Be8CoIrAl2 (P-4m2)

This crystal was built from Be4CoAl (F-43m; itself a constructed crystal) by making a 1 + 1 superlattice of Co and Ir (001) planes.

HSE06: hybrid DFT (VASP), gave the structure
r2SCAN: meta-GGA DFT (VASP), relaxed for itself

Computing times, on virtual CPUs of a shared Intel Xeon server
Method | k-points | One run
HSE06 (VASP) | 4×4×3 | not given
r2SCAN (VASP) | 6×6×5 | not given
mBJ (VASP) | 6×6×5 | not given
LMBJ (VASP) | 6×6×5 | not given
M08-SO (VASP) | 4×4×3 | not given
RPA@r2SCAN (VASP) | n/a | not given
PBEsol+DMFT (w2dynamics) | 8×8×6 | 4.7 min on 8 CPUs
One run is the wall time to compute the 12-atom cell from scratch, at fixed geometry with those k-points, plus any analysis of its bands, orbitals and charges, which differs between methods. Semilocal runs correct the energies, forces and stresses of HSE06 (VASP) for a coarse k-mesh, and a single run's time leaves them out. The RPA's time for a cell covers about twenty starts of its program, on the primitive cell and several k-meshes, which count as one run. DMFT's k-points and times are for primitive cells, which can have fewer atoms, and one run covers its bands and all the iterations of its loop.

The properties listed below are for a state with no moment on Co. Spin-orbit coupling is left out of the properties listed below, though the crystal holds Ir. Optical values are for the mean permittivity over polarisations, from direct transitions, broadened by 0.1 eV or more, and lack excitons, local fields and phonons. They have a k-mesh of their own (14×14×12), which can leave them a few per cent off. For HSE06 they come from its own bands, often on a coarser mesh. The onset of absorption is not the band gap. In tests on known crystals, it was typically 23% too low in PBEsol and 8% too low in r2SCAN, but 9% too high with the hybrid HSE06. The HSE06 k-mesh is coarse, which can put its gap about 0.05 eV off.

The crystal is tetragonal (P-4m2). Its primitive cell in JSON:
{"lattice_angstrom": [[4.2452, 0.0, 0.0], [0.0, 4.2452, 0.0], [0.0, 0.0, 6.004]], "species": ["Be", "Be", "Be", "Be", "Be", "Be", "Be", "Be", "Al", "Al", "Ir", "Co"], "fractional": [[0.0, 0.7471, 0.3754], [0.5, 0.2509, 0.8732], [0.7491, 0.5, 0.1268], [0.2529, 0.0, 0.6246], [0.0, 0.2529, 0.3754], [0.5, 0.7491, 0.8732], [0.2509, 0.5, 0.1268], [0.7471, 0.0, 0.6246], [0.5, 0.0, 0.2579], [0.0, 0.5, 0.7421], [0.0, 0.0, 0.0], [0.5, 0.5, 0.5]]}

Property | Method and value
Band gap (eV) | HSE06 gives 0.94, r2SCAN gives 0.69
Formation energy (eV/atom) | HSE06 gives −0.463, r2SCAN gives −0.481
Volume per atom (Å³) | HSE06 gives 9.02, r2SCAN gives 9.10
Onset of strong absorption (10 per μm), in eV | HSE06 gives 1.42, r2SCAN gives 1.12

In HSE06 the gap is indirect. M08-SO typically makes a semiconductor's gap 1.7 eV too wide. The hybrid M08-SO in the program VASP disagrees on the band gap, giving 2.66 eV. The Bethe-Salpeter method HSE06+BSE in the program VASP has no result, as it failed a test of convergence. Dynamical mean-field theory (PBEsol+DMFT in w2dynamics; U = 7.3 eV and J = 0.88 eV on Co d) describes the paramagnet at 600 K. Such results depend on U and J, and a gap is typically 0.6 eV off. The paramagnet is an insulator, whose states are 34% Co d just below the gap and 26% just above. It has a gap of about 0.6 eV and no large unscreened d moment.

At 0 K, PBEsol in the program VASP finds no imaginary vibration at the zone centre. The RPA's numerical error is about 5 meV per atom in a crystal with a clear gap and 15 in one without, or at times three times that, so it doesn't resolve smaller differences. Its formation energies count from magnetic elements whose own energies can be 0.1 to 0.2 eV per atom off. In RPA@r2SCAN (VASP), at the HSE06 geometry, this crystal's formation energy from the elements is −0.457 eV/atom.